Relaxed structures from a DFT study of the reaction N-H* + N-Si(SiCl3)Cl2* → (N)2Si(SiCl3)Cl* + HCl (later ligand exchange; following N-H* + Si2Cl6 → N-Si(SiCl3)Cl2* + HCl; the grafted Si is bonded to one NH of the surface; SiCl3 = trichlorosilyl) on β-Si3N4(0001) with 6.0 NH2 and 6.0 NH per nm²

They can include metastable forms and reference structures, such as a clean host or a free molecule. Learned potentials proposed many of the starting structures, and made any amorphous part.

A slab (Cl4H43N69Si47), relaxed in r2SCAN+rVV10 with the first 60 atoms held:
163
Lattice="13.1581 0 0 -6.5791 11.3953 0 0 0 25" pbc="T T F"
H 10.907 0.976 6
H 6.859 1.361 6
H 1.971 1.461 6
H 4.328 4.775 6
H 0.28 5.159 6
H 8.55 5.26 6
H -2.251 8.573 6
H 6.859 8.958 6
H 1.971 9.058 6
H 4.546 1.866 6.36
H -0.657 2.727 6.36
H 9.268 3.005 6.359
H -2.033 5.664 6.36
H 5.922 6.525 6.36
H 2.69 6.803 6.359
H 4.546 9.463 6.36
H -0.657 10.323 6.36
H -3.89 10.602 6.359
N 8.772 0 7.197
Si 10.487 0.212 7.197
Si 7.731 1.378 7.197
Si 1.52 2.207 7.197
N -0.203 2.392 7.197
N 4.609 2.426 7.197
N 8.752 2.779 7.197
N 2.193 3.798 7.197
Si 3.908 4.011 7.197
Si 1.152 5.177 7.197
Si 8.099 6.006 7.197
N -1.97 6.225 7.197
N 6.376 6.19 7.197
N 2.173 6.577 7.197
N -4.386 7.597 7.197
Si -2.672 7.809 7.197
Si 7.731 8.975 7.197
Si 1.52 9.804 7.197
N -0.203 9.989 7.197
N 4.609 10.023 7.197
N -4.406 10.375 7.197
N 4.386 0 8.649
N 10.985 1.02 8.649
N 1.97 1.372 8.649
N 6.782 1.406 8.649
Si 5.059 1.591 8.649
Si -1.152 2.42 8.649
Si 9.251 3.586 8.649
N -2.193 3.798 8.649
N 4.406 4.818 8.649
N 0.203 5.205 8.649
N 8.549 5.171 8.649
Si -1.52 5.39 8.649
Si 5.427 6.218 8.649
Si 2.672 7.384 8.649
N 4.386 7.597 8.649
N -2.173 8.617 8.649
N 1.97 8.969 8.649
N 6.782 9.003 8.649
Si 5.059 9.188 8.649
Si -1.152 10.017 8.649
Si -3.908 11.183 8.649
N 8.768 0.001 10.117
Si 10.486 0.207 10.106
Si 7.736 1.395 10.094
Si 1.5 2.205 10.106
N -0.228 2.385 10.108
N 4.596 2.41 10.084
N 8.768 2.791 10.098
N 2.182 3.798 10.127
Si 3.901 3.997 10.097
Si 1.155 5.192 10.107
Si 8.086 6.007 10.101
N -1.959 6.21 10.097
N 6.36 6.181 10.095
N 2.175 6.596 10.103
N -4.379 7.593 10.118
Si -2.661 7.795 10.103
Si 7.751 8.982 10.089
Si 1.506 9.804 10.108
N -0.22 9.983 10.105
N 4.615 10.016 10.081
N -4.396 10.39 10.093
N 6.775 1.45 11.527
Si 5.056 1.587 11.544
N 6.805 8.988 11.53
Si 5.092 9.153 11.503
N 10.972 1.008 11.585
N 1.937 1.375 11.565
Si -1.167 2.404 11.577
Si 9.253 3.611 11.555
N 4.39 4.797 11.553
N 0.216 5.225 11.565
N 8.535 5.18 11.554
Si -1.502 5.389 11.561
Si 5.41 6.189 11.553
Si 2.661 7.401 11.572
N 4.384 7.581 11.635
N -2.174 8.592 11.562
N 1.956 8.979 11.578
Si -1.163 9.99 11.572
Si -3.914 11.2 11.558
N -2.188 3.801 11.656
N -2.191 11.387 11.654
N 4.514 2.447 12.913
N 8.741 2.748 12.936
N 6.412 6.198 12.937
N -2.017 6.252 12.942
N 4.59 10.034 12.852
N -4.415 10.318 12.929
N 8.725 0.04 13.044
Si 10.444 0.162 13.006
Si 7.689 1.403 12.989
Si 1.51 2.202 13.037
N -0.2 2.361 12.989
Si 3.864 4.02 13.012
Si 1.127 5.183 13.042
Si 8.108 6 13.022
N 2.147 6.567 12.981
Si -2.689 7.82 13.028
Si 7.723 8.951 12.997
Si 1.532 9.839 13.028
N -0.167 9.96 12.978
N 2.157 3.803 13.178
N 8.763 7.588 13.173
H 4.1 1.811 13.594
H -2.399 5.616 13.639
H 6.05 6.848 13.634
H 4.428 9.399 13.621
H -3.671 10.279 13.625
H 9.394 2.824 13.708
H -0.534 3.031 13.683
H 2.9 6.512 13.668
H -0.506 10.646 13.655
N 6.654 1.327 14.349
N 2.107 1.382 14.435
H 5.954 2.051 14.419
N 4.313 4.906 14.422
N 0.124 5.09 14.445
N 8.653 5.182 14.446
N -2.279 8.717 14.443
N 6.717 8.918 14.399
H 1.791 0.436 14.591
H 5.294 5.091 14.574
H -0.506 5.86 14.618
H -1.309 8.917 14.632
N 2.21 9.42 14.595
H 6.225 9.774 14.611
N 10.594 0.428 14.743
H 8.246 4.283 14.655
H 2.138 8.49 14.99
H 11.502 0.587 15.169
H 7.079 1.127 15.242
H 7.179 8.584 15.234
H 2.071 1.922 15.288
H 3.859 4.611 15.274
H 0.619 4.834 15.287
H 8.663 5.766 15.272
H -2.774 8.448 15.281
Si 3.007 10.641 15.541
Cl 4.547 7.487 16.563
Cl 8.309 0.213 16.884
Si 4.273 9.442 17.15
Cl 6.126 10.316 17.424
Cl 3.405 9.352 18.999

A slab (Cl4H43N69Si47), relaxed in r2SCAN+rVV10 with the first 60 atoms held:
163
Lattice="13.1581 0 0 -6.5791 11.3953 0 0 0 25" pbc="T T F"
H 10.907 0.976 6
H 6.859 1.361 6
H 1.971 1.461 6
H 4.328 4.775 6
H 0.28 5.159 6
H 8.55 5.26 6
H -2.251 8.573 6
H 6.859 8.958 6
H 1.971 9.058 6
H 4.546 1.866 6.36
H -0.657 2.727 6.36
H 9.269 3.005 6.359
H -2.033 5.664 6.36
H 5.922 6.525 6.36
H 2.689 6.803 6.359
H 4.546 9.463 6.36
H -0.657 10.323 6.36
H -3.89 10.602 6.359
N 8.772 0 7.197
Si 10.487 0.212 7.197
Si 7.731 1.379 7.197
Si 1.52 2.207 7.197
N -0.203 2.392 7.197
N 4.609 2.426 7.197
N 8.752 2.779 7.197
N 2.193 3.798 7.197
Si 3.908 4.011 7.197
Si 1.152 5.177 7.197
Si 8.099 6.006 7.197
N -1.97 6.225 7.197
N 6.376 6.191 7.197
N 2.173 6.577 7.197
N -4.386 7.597 7.197
Si -2.672 7.809 7.197
Si 7.731 8.975 7.197
Si 1.52 9.804 7.197
N -0.203 9.989 7.197
N 4.609 10.023 7.197
N -4.406 10.375 7.197
N 4.386 0 8.649
N 10.985 1.02 8.649
N 1.97 1.372 8.649
N 6.783 1.406 8.649
Si 5.059 1.591 8.649
Si -1.152 2.42 8.649
Si 9.251 3.586 8.649
N -2.193 3.799 8.649
N 4.406 4.818 8.649
N 0.203 5.205 8.649
N 8.549 5.171 8.649
Si -1.52 5.389 8.649
Si 5.427 6.218 8.649
Si 2.672 7.384 8.649
N 4.386 7.597 8.649
N -2.173 8.617 8.649
N 1.97 8.969 8.649
N 6.782 9.003 8.649
Si 5.059 9.188 8.649
Si -1.152 10.017 8.649
Si -3.908 11.183 8.649
Si 10.493 0.2 10.103
Si 7.742 1.39 10.099
Si 1.51 2.211 10.099
N -0.218 2.399 10.098
N 4.619 2.42 10.082
N 8.761 2.793 10.094
N 2.193 3.804 10.12
Si 3.916 4.003 10.109
Si 1.161 5.189 10.095
Si 8.08 6.01 10.101
N -1.958 6.21 10.095
N 6.353 6.19 10.102
N 2.183 6.595 10.124
N -4.387 7.598 10.122
Si -2.667 7.795 10.099
Si 7.737 8.988 10.103
Si 1.507 9.805 10.099
N -0.214 9.982 10.086
N 4.619 10.01 10.1
N -4.406 10.391 10.088
N 2.195 11.393 10.125
N 1.965 1.39 11.546
N 6.798 1.421 11.544
Si 5.077 1.566 11.522
N -2.157 8.588 11.549
Si -1.173 10.004 11.535
Si -3.913 11.208 11.542
N 10.972 1.011 11.56
Si -1.168 2.409 11.552
Si 9.24 3.612 11.551
N 10.961 3.802 11.646
N 4.396 4.802 11.577
N 0.222 5.214 11.557
N 8.532 5.186 11.555
Si -1.506 5.385 11.554
Si 5.409 6.202 11.571
Si 2.665 7.414 11.591
N 1.948 8.985 11.567
N 6.802 9.013 11.562
Si 5.085 9.186 11.563
N -2.197 11.385 11.598
N 4.382 7.601 11.665
N -0.145 2.407 12.92
N 4.552 2.406 12.882
N 8.739 2.745 12.932
N -0.176 10.059 12.911
N 4.579 10.068 12.939
N -4.395 10.338 12.922
Si 10.466 0.23 13.024
Si 7.702 1.39 13.023
Si 1.551 2.204 13.024
Si 1.192 5.148 12.986
Si 8.109 6.017 13.022
N -2.016 6.241 12.955
N 6.415 6.21 12.951
Si -2.676 7.837 13.022
Si 7.744 8.975 13.026
Si 1.506 9.85 13.003
Si 3.937 3.977 13.05
N 2.126 6.605 13.054
N 8.76 0.03 13.179
N 2.213 3.803 13.15
N -4.377 7.599 13.166
H 4.263 1.791 13.636
H -2.542 5.62 13.577
H -3.656 10.319 13.623
H -0.544 10.703 13.609
H 9.445 2.788 13.659
H 6.046 6.84 13.662
H 4.327 9.443 13.699
H -0.683 2.484 13.773
H -0.655 5.801 14.174
N 6.715 1.339 14.431
N 0.173 5.244 14.448
N 8.694 5.192 14.424
N -2.235 8.759 14.406
N 1.939 8.985 14.42
N 10.954 1.077 14.464
N 2.064 1.413 14.451
N 4.479 4.55 14.548
H -1.25 8.934 14.549
N 6.81 8.938 14.455
H 1.795 0.462 14.646
H 6.089 2.109 14.624
H 8.309 4.283 14.634
H 5.354 5.038 14.634
Si 2.292 7.338 14.613
H -0.185 4.337 14.733
H 6.141 9.653 14.682
H 11.892 0.896 14.798
H 10.309 0.969 15.236
H 2.151 9.563 15.223
H 7.165 1.016 15.276
H 2.159 1.981 15.28
H 3.832 4.799 15.277
H 8.756 5.758 15.259
H -2.642 8.416 15.266
H 7.22 8.527 15.279
Cl 4.198 7.448 15.48
Si 0.941 6.168 16.133
Cl -1.081 6.413 16.684
Cl 1.682 4.324 16.793
Cl 1.635 7.362 17.804
